Relaxed structures from a DFT study of these cases:
- MoOCl4 adsorbed on a full inhibitor layer of trimethoxy(propyl)silane (bound by Si(nPr)(OMe)3 → SiC5H13O2* + CH2O* + ½ H2; 2.0 per nm²) on bare W(110)
- the reaction MoOCl4 → MoOCl3* + Cl* at a full inhibitor layer of trimethoxy(propyl)silane (bound by Si(nPr)(OMe)3 → SiC5H13O2* + CH2O* + ½ H2; 2.0 per nm²) on bare W(110)
- MoOCl4 adsorbed on a full inhibitor layer of trimethoxy(propyl)silane (bound by Si(nPr)(OMe)3 → SiC5H13O2* + CH2O* + ½ H2; 2.0 per nm²), less one molecule per cell, on bare W(110)
- the reaction MoOCl4 → MoOCl3* + Cl* at a full inhibitor layer of trimethoxy(propyl)silane (bound by Si(nPr)(OMe)3 → SiC5H13O2* + CH2O* + ½ H2; 2.0 per nm²), less one molecule per cell, on bare W(110)

They can include metastable forms and reference structures, such as a clean host or a free molecule. Learned potentials proposed many of the starting structures, and made any amorphous part.

A slab (C18H45O9Si3W84), relaxed in r2SCAN+rVV10 with the first 42 atoms held:
159
Lattice="12.9382 0 0 -5.9863 11.47 0 0 0 27.5" pbc="T T F"
W 3.862 0.273 6
W 11.586 0.819 6
W 6.373 1.365 6
W 1.159 1.912 6
W 8.883 2.458 6
W 3.669 3.004 6
W -1.545 3.55 6
W 6.179 4.096 6
W 0.965 4.643 6
W 8.69 5.189 6
W 3.476 5.735 6
W -1.738 6.281 6
W 5.986 6.827 6
W 0.772 7.374 6
W 8.497 7.92 6
W 3.283 8.466 6
W -1.931 9.012 6
W 5.793 9.558 6
W 0.579 10.104 6
W -4.635 10.651 6
W 3.09 11.197 6
W 0 0 8.235
W 7.724 0.546 8.235
W 2.51 1.092 8.235
W 10.235 1.639 8.235
W 5.021 2.185 8.235
W -0.193 2.731 8.235
W 7.531 3.277 8.235
W 2.317 3.823 8.235
W 10.042 4.37 8.235
W 4.828 4.916 8.235
W -0.386 5.462 8.235
W 7.338 6.008 8.235
W 2.124 6.554 8.235
W -3.09 7.101 8.235
W 4.635 7.647 8.235
W -0.579 8.193 8.235
W 7.145 8.739 8.235
W 1.931 9.285 8.235
W -3.283 9.832 8.235
W 4.441 10.378 8.235
W -0.772 10.924 8.235
W 0.951 4.64 10.437
W 0.802 7.381 10.444
W -4.622 10.645 10.414
W 3.871 0.273 10.486
W 11.591 0.813 10.457
W 6.376 1.361 10.48
W 1.152 1.923 10.48
W 8.872 2.467 10.478
W 3.668 2.986 10.471
W -1.552 3.524 10.493
W 6.175 4.101 10.483
W 8.691 5.191 10.488
W 3.482 5.732 10.468
W -1.741 6.279 10.465
W 5.976 6.832 10.467
W 8.495 7.906 10.483
W 3.294 8.492 10.497
W -1.929 9.003 10.472
W 5.784 9.558 10.465
W 0.579 10.106 10.491
W 3.081 11.208 10.501
W 7.715 0.507 12.632
W 10.093 4.432 12.644
W 4.81 4.919 12.603
W -0.356 5.423 12.598
W 2.12 6.52 12.573
W -0.542 8.119 12.602
W 7.173 8.749 12.614
W -3.311 9.836 12.63
W 6.965 11.409 12.567
W 2.455 1.079 12.678
W 5.011 2.158 12.696
W -0.198 2.761 12.692
W 7.499 3.276 12.66
W 2.323 3.816 12.689
W 7.344 6.018 12.711
W -3.058 7.176 12.732
W 4.59 7.624 12.692
W 1.93 9.29 12.743
W -0.792 10.917 12.669
W 10.198 1.636 12.751
W 4.448 10.403 12.785
O 11.691 1.902 14.339
O -2.041 9.993 14.281
C 11.723 0.472 14.371
O 8.514 6.56 14.41
C -1.954 8.547 14.357
H 12.826 0.184 14.547
C 7.384 7.384 14.479
H -0.848 8.311 14.602
H 7.647 8.476 14.66
Si 3.085 2.778 14.819
O 9.988 4.238 14.85
O 2.554 1.112 14.897
O 4.786 2.373 14.901
Si 9.272 2.677 14.86
O 7.621 3.168 14.883
O 4.382 7.643 14.922
Si 3.813 9.268 14.906
O 2.096 9.017 15.016
H 11.231 0.111 15.267
H 6.687 7.057 15.251
H -2.474 8.195 15.253
H 6.191 4.525 15.394
H 4.412 5.702 15.541
H 4.823 0.429 15.643
H 2.807 6.446 15.57
H 0.271 9.736 15.615
H -4.254 10.851 15.595
H 6.351 1.345 15.715
H -1.125 4.722 15.684
H -2.354 6.013 15.655
C 5.27 1.407 15.839
C 7.095 4.104 15.831
C -2.187 4.95 15.817
C 3.87 6.621 15.768
C 1.315 9.807 15.914
H 1.613 10.86 15.858
C 1.99 0.374 15.967
H 1.173 4.792 15.96
H 7.816 4.903 16.013
H 6.409 10.024 16.28
H 1.089 0.869 16.351
H 0.568 3.218 16.366
C 2.702 3.411 16.568
C 9.483 2.117 16.663
C 1.29 3.979 16.686
C 4.294 9.76 16.682
H 2.717 0.273 16.778
H 8.896 1.199 16.798
H 6.851 3.579 16.758
H 3.441 4.176 16.836
H 10.426 4.677 16.823
H 4.02 6.903 16.815
H 5.985 8.437 16.848
H 5.027 1.736 16.855
H 1.443 9.437 16.935
H 4.037 10.803 16.894
H 11.344 1.049 16.982
H -1.417 2.771 17.005
C 5.771 9.499 16.999
H 8.927 2.88 17.228
C 10.858 1.965 17.321
H 2.836 2.598 17.293
H 3.673 9.167 17.367
C 0.943 4.465 18.087
H -0.074 4.865 18.137
H 1.627 5.258 18.403
C 6.167 9.893 18.417
H 7.218 9.668 18.614
H 6.014 10.96 18.589
C 10.763 1.955 18.843
H 1.019 3.655 18.817
H 10.126 1.138 19.193
H 10.331 2.89 19.21
H 5.566 9.353 19.154
H 11.745 1.839 19.308

A slab (C18Cl4H45MoO10Si3W84, net moment 1.8 μB), relaxed in r2SCAN+rVV10 with the first 42 atoms held:
165
Lattice="12.9382 0 0 -5.9863 11.47 0 0 0 27.5" pbc="T T F"
W 3.862 0.273 6
W 11.586 0.819 6
W 6.373 1.365 6
W 1.159 1.912 6
W 8.883 2.458 6
W 3.669 3.004 6
W -1.545 3.55 6
W 6.179 4.096 6
W 0.965 4.643 6
W 8.69 5.189 6
W 3.476 5.735 6
W -1.738 6.281 6
W 5.986 6.827 6
W 0.772 7.374 6
W 8.497 7.92 6
W 3.283 8.466 6
W -1.931 9.012 6
W 5.793 9.558 6
W 0.579 10.104 6
W -4.635 10.651 6
W 3.09 11.197 6
W 0 0 8.235
W 7.724 0.546 8.235
W 2.51 1.092 8.235
W 10.235 1.639 8.235
W 5.021 2.185 8.235
W -0.193 2.731 8.235
W 7.531 3.277 8.235
W 2.317 3.823 8.235
W 10.042 4.37 8.235
W 4.828 4.916 8.235
W -0.386 5.462 8.235
W 7.338 6.008 8.235
W 2.124 6.554 8.235
W -3.09 7.101 8.235
W 4.635 7.647 8.235
W -0.579 8.193 8.235
W 7.145 8.739 8.235
W 1.931 9.285 8.235
W -3.283 9.832 8.235
W 4.441 10.378 8.235
W -0.772 10.924 8.235
W 0.952 4.647 10.446
W -4.625 10.644 10.409
W 3.872 0.273 10.488
W 11.586 0.811 10.459
W 6.375 1.363 10.479
W 1.149 1.919 10.467
W 8.873 2.467 10.478
W 3.667 2.987 10.471
W -1.55 3.534 10.488
W 6.176 4.101 10.478
W 8.693 5.19 10.488
W 3.494 5.731 10.457
W -1.737 6.281 10.479
W 5.979 6.833 10.464
W 0.801 7.381 10.46
W 8.498 7.904 10.478
W 3.29 8.486 10.501
W -1.923 9.005 10.479
W 5.782 9.557 10.461
W 0.583 10.11 10.49
W 3.079 11.203 10.5
W 7.718 0.511 12.638
W 2.335 3.781 12.649
W 4.815 4.915 12.587
W -0.374 5.376 12.638
W 2.139 6.544 12.6
W -0.535 8.162 12.604
W 7.172 8.75 12.605
W -3.328 9.848 12.621
W 6.96 11.405 12.568
W 2.45 1.08 12.679
W 10.204 1.632 12.717
W 5.005 2.16 12.709
W -0.196 2.755 12.682
W 7.483 3.286 12.659
W 10.096 4.44 12.66
W 7.347 6.021 12.708
W -3.073 7.184 12.72
W 4.589 7.617 12.698
W -0.786 10.924 12.672
W 1.945 9.326 12.764
W 4.458 10.396 12.785
O 11.664 1.902 14.313
C -2.003 8.578 14.344
O -2.087 10.028 14.256
C 11.719 0.475 14.38
O 8.52 6.566 14.396
H -0.108 0.211 14.546
C 7.393 7.388 14.474
H -0.928 8.374 14.647
H 7.66 8.479 14.644
Cl 0.685 6.376 14.66
Si 3.028 2.74 14.834
Si 9.173 2.684 14.825
O 9.949 4.205 14.848
O 2.541 1.077 14.896
O 4.739 2.394 14.917
O 7.55 3.223 14.869
O 4.389 7.611 14.885
Si 3.849 9.239 14.934
O 2.129 9.066 14.992
H -2.559 8.221 15.214
H 11.255 0.133 15.301
H 6.203 4.693 15.309
H 4.111 5.631 15.336
H 6.709 7.07 15.26
H -4.289 10.813 15.577
H 4.819 0.442 15.65
H 6.334 1.378 15.696
H -1.105 4.253 15.726
H -2.025 5.784 15.735
H 0.293 9.601 15.746
C 5.257 1.423 15.846
C 7.045 4.2 15.796
H 1.528 10.874 15.83
C -2.091 4.705 15.854
C 4.104 6.593 15.854
C 1.344 9.8 15.945
C 1.988 0.318 15.968
H 7.819 4.934 16.025
H 2.104 4.553 16.072
H 6.446 9.895 16.055
H 9.288 0.818 16.342
H 3.125 6.758 16.304
H 1.116 0.828 16.39
C 2.437 3.571 16.42
C 9.524 1.876 16.487
H 10.611 1.92 16.626
H 4.871 6.612 16.633
H 2.738 0.178 16.748
H 1.502 3.071 16.706
H 6.71 3.693 16.699
C 4.374 9.685 16.691
H 10.456 4.469 16.841
H 5.031 1.742 16.865
C 5.886 9.543 16.93
H 6.141 8.484 17.029
H 1.596 9.465 16.95
H 4.06 10.696 16.958
H 4.386 3.848 17.356
H 3.824 9.021 17.372
H 7.761 2.123 17.715
C 3.336 3.746 17.657
Cl -1.487 7.903 17.714
C 8.831 2.35 17.772
H 8.908 3.435 17.887
O 1.795 7.217 18.019
H 3.073 4.694 18.136
H 6.164 11.369 18.066
C 6.358 10.297 18.167
H 3.439 1.652 18.28
H 7.428 10.161 18.339
C 3.185 2.634 18.686
Cl -0.253 4.596 18.703
Mo 0.317 6.849 18.755
H 9.343 0.588 18.934
C 9.425 1.675 19.004
H 2.152 2.587 19.037
H 10.483 1.927 19.106
H 5.829 9.955 19.059
H 3.824 2.806 19.554
H 8.918 1.992 19.916
Cl 0.136 7.575 20.923

A slab (C12Cl4H30MoO7Si2W84), relaxed in r2SCAN+rVV10 with the first 42 atoms held:
140
Lattice="12.9382 0 0 -5.9863 11.47 0 0 0 27.5" pbc="T T F"
W 3.862 0.273 6
W 11.586 0.819 6
W 6.373 1.365 6
W 1.159 1.912 6
W 8.883 2.458 6
W 3.669 3.004 6
W -1.545 3.55 6
W 6.179 4.096 6
W 0.965 4.643 6
W 8.69 5.189 6
W 3.476 5.735 6
W -1.738 6.281 6
W 5.986 6.827 6
W 0.772 7.374 6
W 8.497 7.92 6
W 3.283 8.466 6
W -1.931 9.012 6
W 5.793 9.558 6
W 0.579 10.104 6
W -4.635 10.651 6
W 3.09 11.197 6
W 0 0 8.235
W 7.724 0.546 8.235
W 2.51 1.092 8.235
W 10.235 1.639 8.235
W 5.021 2.185 8.235
W -0.193 2.731 8.235
W 7.531 3.277 8.235
W 2.317 3.823 8.235
W 10.042 4.37 8.235
W 4.828 4.916 8.235
W -0.386 5.462 8.235
W 7.338 6.008 8.235
W 2.124 6.554 8.235
W -3.09 7.101 8.235
W 4.635 7.647 8.235
W -0.579 8.193 8.235
W 7.145 8.739 8.235
W 1.931 9.285 8.235
W -3.283 9.832 8.235
W 4.441 10.378 8.235
W -0.772 10.924 8.235
W 11.601 0.825 10.448
W 1.169 1.929 10.444
W 5.998 6.817 10.444
W 3.872 0.282 10.49
W 6.385 1.373 10.485
W 8.875 2.478 10.456
W 3.684 2.995 10.474
W -1.55 3.533 10.483
W 6.179 4.099 10.496
W 0.949 4.636 10.477
W 8.688 5.191 10.493
W 3.481 5.73 10.479
W -1.745 6.282 10.484
W 0.795 7.369 10.458
W 8.494 7.913 10.481
W 3.267 8.457 10.484
W -1.944 9.016 10.459
W 5.774 9.544 10.451
W 0.568 10.105 10.464
W -4.641 10.66 10.453
W 3.084 11.178 10.47
W -5.975 11.462 12.54
W 7.688 0.529 12.569
W 10.244 1.579 12.627
W 10.079 4.328 12.635
W 4.823 4.93 12.64
W -0.366 5.492 12.629
W 4.578 7.666 12.644
W -0.562 8.175 12.583
W 7.156 8.766 12.614
W 2.46 1.093 12.676
W 5.053 2.184 12.723
W 2.373 3.81 12.664
W 7.328 6.02 12.712
W -3.096 7.227 12.726
W 1.907 9.311 12.705
W -3.302 9.836 12.652
W 4.442 10.352 12.664
W -0.798 10.926 12.665
W 7.573 3.277 12.784
W 2.117 6.493 12.757
W -0.165 2.718 12.851
O -2.064 10.055 14.306
O 8.498 6.601 14.382
C -1.99 8.615 14.36
C 7.358 7.401 14.472
H -0.87 8.382 14.556
H 7.613 8.504 14.632
O -0.383 2.637 14.742
Cl 10.585 0.283 14.849
O 2.54 1.073 14.849
Si 3.077 2.737 14.849
Mo 10.642 2.84 14.798
Cl -1.88 5.261 14.806
O 2.328 9.253 14.846
O 4.771 2.301 14.874
O 2.258 6.67 14.936
Si 3.454 7.924 14.851
Cl 7.96 3.287 15.185
H 6.695 7.073 15.271
H -2.473 8.237 15.266
H -4.59 10.935 15.394
H 6.33 1.203 15.619
H 4.738 0.378 15.667
H 0.413 7.285 15.665
C 1.68 0.435 15.806
C 5.266 1.322 15.81
H 0.793 5.554 15.827
H 0.66 10.026 15.766
C 1.201 6.563 15.891
C 1.736 9.966 15.937
H 0.788 1.041 15.977
H 5.776 9.361 15.952
H 2.161 10.972 15.978
H 3.415 5.29 16.352
H 4.879 6.996 16.545
C 4.281 7.916 16.544
C 2.683 3.284 16.608
H 1.599 3.455 16.622
H 2.241 0.287 16.732
H 5.502 3.984 16.682
H 5.117 1.696 16.823
C 5.187 9.113 16.843
H 1.597 6.74 16.891
H 1.942 9.443 16.872
H 4.577 9.999 17.043
C 3.432 4.519 17.123
Cl 10.545 2.655 17.211
H 2.854 2.435 17.283
H 3.551 7.781 17.353
C 4.878 4.268 17.532
H 6.789 8.021 17.817
H 2.888 4.925 17.983
H 5.316 5.167 17.972
C 6.122 8.864 18.019
H 6.738 9.742 18.226
H 4.949 3.478 18.286
H 5.561 8.629 18.927

A slab (C12Cl4H30MoO7Si2W84), relaxed in r2SCAN+rVV10 with the first 42 atoms held:
140
Lattice="12.9382 0 0 -5.9863 11.47 0 0 0 27.5" pbc="T T F"
W 3.862 0.273 6
W 11.586 0.819 6
W 6.373 1.365 6
W 1.159 1.912 6
W 8.883 2.458 6
W 3.669 3.004 6
W -1.545 3.55 6
W 6.179 4.096 6
W 0.965 4.643 6
W 8.69 5.189 6
W 3.476 5.735 6
W -1.738 6.281 6
W 5.986 6.827 6
W 0.772 7.374 6
W 8.497 7.92 6
W 3.283 8.466 6
W -1.931 9.012 6
W 5.793 9.558 6
W 0.579 10.104 6
W -4.635 10.651 6
W 3.09 11.197 6
W 0 0 8.235
W 7.724 0.546 8.235
W 2.51 1.092 8.235
W 10.235 1.639 8.235
W 5.021 2.185 8.235
W -0.193 2.731 8.235
W 7.531 3.277 8.235
W 2.317 3.823 8.235
W 10.042 4.37 8.235
W 4.828 4.916 8.235
W -0.386 5.462 8.235
W 7.338 6.008 8.235
W 2.124 6.554 8.235
W -3.09 7.101 8.235
W 4.635 7.647 8.235
W -0.579 8.193 8.235
W 7.145 8.739 8.235
W 1.931 9.285 8.235
W -3.283 9.832 8.235
W 4.441 10.378 8.235
W -0.772 10.924 8.235
W 8.665 5.207 10.438
W 5.993 6.818 10.432
W 3.873 0.284 10.488
W 11.594 0.806 10.46
W 6.389 1.366 10.483
W 1.153 1.921 10.479
W 8.877 2.467 10.465
W 3.679 2.992 10.478
W -1.551 3.529 10.482
W 6.177 4.095 10.496
W 0.945 4.646 10.484
W 3.479 5.721 10.482
W -1.741 6.286 10.482
W 0.805 7.361 10.452
W 8.494 7.924 10.48
W 3.267 8.459 10.482
W -1.931 9.017 10.454
W 5.777 9.557 10.476
W 0.571 10.106 10.475
W -4.637 10.665 10.451
W 3.08 11.182 10.476
W -0.002 0.007 12.62
W 7.723 0.533 12.61
W 9.996 4.425 12.55
W 4.827 4.936 12.637
W 4.592 7.628 12.624
W -0.546 8.125 12.592
W 7.172 8.716 12.609
W -3.278 9.839 12.63
W 2.464 1.076 12.678
W 10.224 1.61 12.669
W 5.061 2.164 12.722
W 7.555 3.275 12.739
W 2.372 3.803 12.668
W -0.38 5.465 12.672
W 7.339 6.034 12.712
W -3.08 7.236 12.706
W 1.934 9.291 12.693
W 4.464 10.326 12.701
W -0.77 10.929 12.663
W -0.177 2.653 12.761
W 2.115 6.475 12.761
O -1.638 4.661 14.081
O 8.635 6.549 14.344
C -1.945 8.622 14.34
O -2 10.06 14.281
C 7.474 7.325 14.51
H -0.83 8.368 14.554
Mo 10.326 2.932 14.747
H 7.706 8.407 14.707
Cl 5.905 10.695 14.749
Si 3.103 2.726 14.842
Si 3.494 7.881 14.847
O 2.398 9.236 14.822
O 2.573 1.081 14.876
O 4.811 2.36 14.866
O 2.289 6.636 14.972
Cl 7.946 3.664 15.14
H -2.447 8.249 15.238
Cl -0.276 2.525 15.255
H 6.838 6.931 15.303
H -4.104 10.708 15.43
H 6.471 1.467 15.679
H 0.574 5.796 15.722
H 0.738 10.073 15.701
H 4.96 0.518 15.817
H 0.619 7.572 15.788
H 2.241 11.044 15.805
C 2.081 0.202 15.894
C 5.4 1.517 15.87
C 1.212 6.662 15.909
C 1.818 10.039 15.861
H 5.154 5.948 16.173
H 1.158 0.597 16.313
H 2.033 4.274 16.36
H 5.226 8.582 16.394
C 2.81 3.524 16.522
C 4.35 7.935 16.524
Cl 9.767 1.505 16.551
H 2.838 0.084 16.671
H 3.736 4.098 16.66
H 2.043 9.604 16.835
H 5.226 1.965 16.851
H 1.62 6.617 16.922
C 4.785 6.552 17.015
H 3.739 8.425 17.291
H 3.908 6.02 17.39
H 1.519 2.272 17.72
H 6.752 7.106 17.742
C 2.493 2.758 17.81
H 3.221 1.961 17.982
C 5.849 6.608 18.104
H 6.133 5.608 18.439
H 1.733 4.482 18.881
C 2.477 3.692 19.015
H 5.49 7.169 18.971
H 3.45 4.172 19.152
H 2.233 3.158 19.936

A slab (C12Cl4H30MoO7Si2W84), relaxed in r2SCAN+rVV10 with the first 42 atoms held:
140
Lattice="12.9382 0 0 -5.9863 11.47 0 0 0 27.5" pbc="T T F"
W 3.862 0.273 6
W 11.586 0.819 6
W 6.373 1.365 6
W 1.159 1.912 6
W 8.883 2.458 6
W 3.669 3.004 6
W -1.545 3.55 6
W 6.179 4.096 6
W 0.965 4.643 6
W 8.69 5.189 6
W 3.476 5.735 6
W -1.738 6.281 6
W 5.986 6.827 6
W 0.772 7.374 6
W 8.497 7.92 6
W 3.283 8.466 6
W -1.931 9.012 6
W 5.793 9.558 6
W 0.579 10.104 6
W -4.635 10.651 6
W 3.09 11.197 6
W 0 0 8.235
W 7.724 0.546 8.235
W 2.51 1.092 8.235
W 10.235 1.639 8.235
W 5.021 2.185 8.235
W -0.193 2.731 8.235
W 7.531 3.277 8.235
W 2.317 3.823 8.235
W 10.042 4.37 8.235
W 4.828 4.916 8.235
W -0.386 5.462 8.235
W 7.338 6.008 8.235
W 2.124 6.554 8.235
W -3.09 7.101 8.235
W 4.635 7.647 8.235
W -0.579 8.193 8.235
W 7.145 8.739 8.235
W 1.931 9.285 8.235
W -3.283 9.832 8.235
W 4.441 10.378 8.235
W -0.772 10.924 8.235
W 11.602 0.816 10.434
W 6.002 6.817 10.443
W 3.867 0.285 10.488
W 6.385 1.375 10.496
W 1.164 1.935 10.465
W 8.895 2.472 10.49
W 3.68 2.994 10.47
W -1.537 3.54 10.489
W 6.186 4.096 10.497
W 0.956 4.656 10.462
W 8.689 5.193 10.492
W 3.483 5.726 10.486
W -1.741 6.288 10.478
W 0.797 7.367 10.459
W 8.49 7.917 10.49
W 3.261 8.447 10.473
W -1.945 9.021 10.457
W 5.773 9.551 10.453
W 0.562 10.104 10.458
W -4.643 10.663 10.453
W 3.078 11.184 10.474
W 7.673 0.485 12.624
W 10.235 1.555 12.636
W 4.82 4.926 12.623
W -0.353 5.486 12.649
W 4.581 7.65 12.649
W -0.559 8.178 12.57
W 7.158 8.787 12.632
W 4.479 10.334 12.594
W 6.932 11.45 12.572
W 2.444 1.088 12.673
W 5.009 2.178 12.713
W -0.187 2.72 12.691
W 2.345 3.816 12.671
W 10.074 4.419 12.666
W 7.332 6.032 12.711
W -3.102 7.244 12.729
W 1.917 9.312 12.69
W -3.302 9.849 12.664
W -0.793 10.947 12.664
W 7.526 3.32 12.795
W 2.121 6.487 12.773
O 8.636 1.609 13.995
C -1.973 8.628 14.348
O -2.043 10.07 14.304
O 8.538 6.638 14.374
C 7.384 7.414 14.473
H -0.851 8.38 14.535
H 7.621 8.519 14.645
Mo 9.832 3.061 14.807
Cl -1.771 5.295 14.798
O 2.295 9.279 14.819
O 2.471 1.129 14.861
O 4.739 2.355 14.857
Si 3.037 2.774 14.856
Si 3.473 7.987 14.854
Cl -0.714 2.23 15.039
O 2.326 6.692 14.97
Cl 7.526 3.842 15.211
H 6.733 7.067 15.275
H -2.447 8.245 15.256
H -4.777 11.089 15.435
H 6.37 1.4 15.645
H 4.846 0.468 15.719
H 0.503 9.859 15.653
H 4.233 10.915 15.688
C 5.299 1.456 15.828
H 0.498 7.29 15.765
C 1.903 0.325 15.897
H 0.878 5.558 15.864
C 1.292 6.562 15.948
H 6.032 9.235 15.883
C 1.571 9.939 15.863
H 1.86 10.992 15.877
H 3.657 5.293 16.346
H -3.291 11.24 16.405
C 4.29 8.145 16.549
H 1.363 0.954 16.604
C 2.799 3.343 16.637
H 4.807 7.191 16.709
C 5.297 9.298 16.691
C 4.685 10.692 16.662
H 5.121 1.853 16.83
H 1.764 3.672 16.78
H 1.807 9.482 16.824
H 5.441 11.459 16.836
H 4.809 4.105 16.885
H 1.718 6.709 16.942
C 3.78 4.45 17.031
Cl 10.072 3.152 17.207
H 2.931 2.48 17.304
H 3.54 8.207 17.349
H 3.916 10.816 17.428
H 5.852 9.168 17.626
C 3.602 4.907 18.474
H 2.583 5.263 18.652
H 4.293 5.713 18.73
H 3.781 4.082 19.167

A slab (C12Cl4H30MoO7Si2W84), relaxed in r2SCAN+rVV10 with the first 42 atoms held:
140
Lattice="12.9382 0 0 -5.9863 11.47 0 0 0 27.5" pbc="T T F"
W 3.862 0.273 6
W 11.586 0.819 6
W 6.373 1.365 6
W 1.159 1.912 6
W 8.883 2.458 6
W 3.669 3.004 6
W -1.545 3.55 6
W 6.179 4.096 6
W 0.965 4.643 6
W 8.69 5.189 6
W 3.476 5.735 6
W -1.738 6.281 6
W 5.986 6.827 6
W 0.772 7.374 6
W 8.497 7.92 6
W 3.283 8.466 6
W -1.931 9.012 6
W 5.793 9.558 6
W 0.579 10.104 6
W -4.635 10.651 6
W 3.09 11.197 6
W 0 0 8.235
W 7.724 0.546 8.235
W 2.51 1.092 8.235
W 10.235 1.639 8.235
W 5.021 2.185 8.235
W -0.193 2.731 8.235
W 7.531 3.277 8.235
W 2.317 3.823 8.235
W 10.042 4.37 8.235
W 4.828 4.916 8.235
W -0.386 5.462 8.235
W 7.338 6.008 8.235
W 2.124 6.554 8.235
W -3.09 7.101 8.235
W 4.635 7.647 8.235
W -0.579 8.193 8.235
W 7.145 8.739 8.235
W 1.931 9.285 8.235
W -3.283 9.832 8.235
W 4.441 10.378 8.235
W -0.772 10.924 8.235
W 11.6 0.811 10.441
W 5.995 6.82 10.444
W 3.871 0.286 10.491
W 6.389 1.388 10.487
W 1.165 1.933 10.47
W 8.886 2.466 10.469
W 3.676 2.996 10.472
W -1.54 3.532 10.473
W 6.174 4.102 10.476
W 0.95 4.646 10.473
W 8.674 5.186 10.489
W 3.475 5.725 10.481
W -1.744 6.29 10.475
W 0.792 7.368 10.455
W 8.494 7.918 10.486
W 3.262 8.449 10.477
W -1.948 9.016 10.463
W 5.776 9.544 10.456
W 0.571 10.108 10.469
W -4.639 10.666 10.456
W 3.081 11.176 10.473
W 7.701 0.485 12.605
W 10.263 1.602 12.604
W 10.076 4.399 12.593
W 4.846 4.906 12.629
W -0.364 5.482 12.625
W -0.566 8.167 12.581
W 7.161 8.785 12.613
W 4.455 10.319 12.627
W 6.956 11.455 12.571
W 2.463 1.091 12.694
W 5.075 2.188 12.694
W 2.37 3.793 12.678
W 7.323 6.022 12.701
W 2.124 6.481 12.749
W 4.566 7.648 12.653
W 1.897 9.268 12.706
W -3.299 9.845 12.664
W -0.773 10.934 12.656
W -0.195 2.699 12.751
W -3.103 7.241 12.756
W 7.602 3.312 12.957
O -2.029 10.065 14.292
O 8.455 6.624 14.394
C -1.971 8.623 14.367
C 7.309 7.417 14.459
H -0.849 8.379 14.554
H 7.555 8.523 14.627
Cl 9.345 0.514 14.679
O 7.977 3.283 14.748
O 4.865 2.311 14.841
Mo 10.012 2.952 14.753
Cl -1.961 5.275 14.778
O 2.264 9.207 14.841
O 2.564 1.14 14.881
Si 3.181 2.763 14.856
O 2.265 6.612 14.937
Si 3.42 7.899 14.855
Cl -0.476 2.408 15.183
H 6.634 7.089 15.249
H -2.442 8.269 15.288
H -4.719 11.155 15.52
H 5.09 0.38 15.561
H 0.842 10.482 15.554
H 6.515 1.472 15.716
H 0.357 6.962 15.676
H 5.626 9.528 15.733
C 5.43 1.393 15.791
H 0.94 5.293 15.761
C 2.037 0.337 15.94
C 1.229 6.338 15.88
C 1.508 9.717 15.947
H 3.852 5.289 16.055
H 0.924 8.922 16.411
H -3.151 11.198 16.366
H 5.889 3.928 16.456
C 4.24 8.073 16.542
C 2.987 3.398 16.622
H 1.592 0.977 16.702
H 4.892 7.203 16.674
C 5.069 9.359 16.665
H 2.186 10.156 16.681
H 5.112 1.673 16.794
H 1.93 3.635 16.771
H 4.408 10.226 16.763
C 3.865 4.626 16.925
H 1.601 6.516 16.89
Cl 9.829 2.88 17.179
H 3.209 2.591 17.333
C 5.316 4.332 17.292
H 3.502 8.014 17.354
H 5.821 5.247 17.609
H 3.408 5.192 17.744
H 6.758 8.512 17.729
C 6.04 9.329 17.839
H 6.596 10.266 17.913
H 5.383 3.629 18.126
H 5.512 9.179 18.783
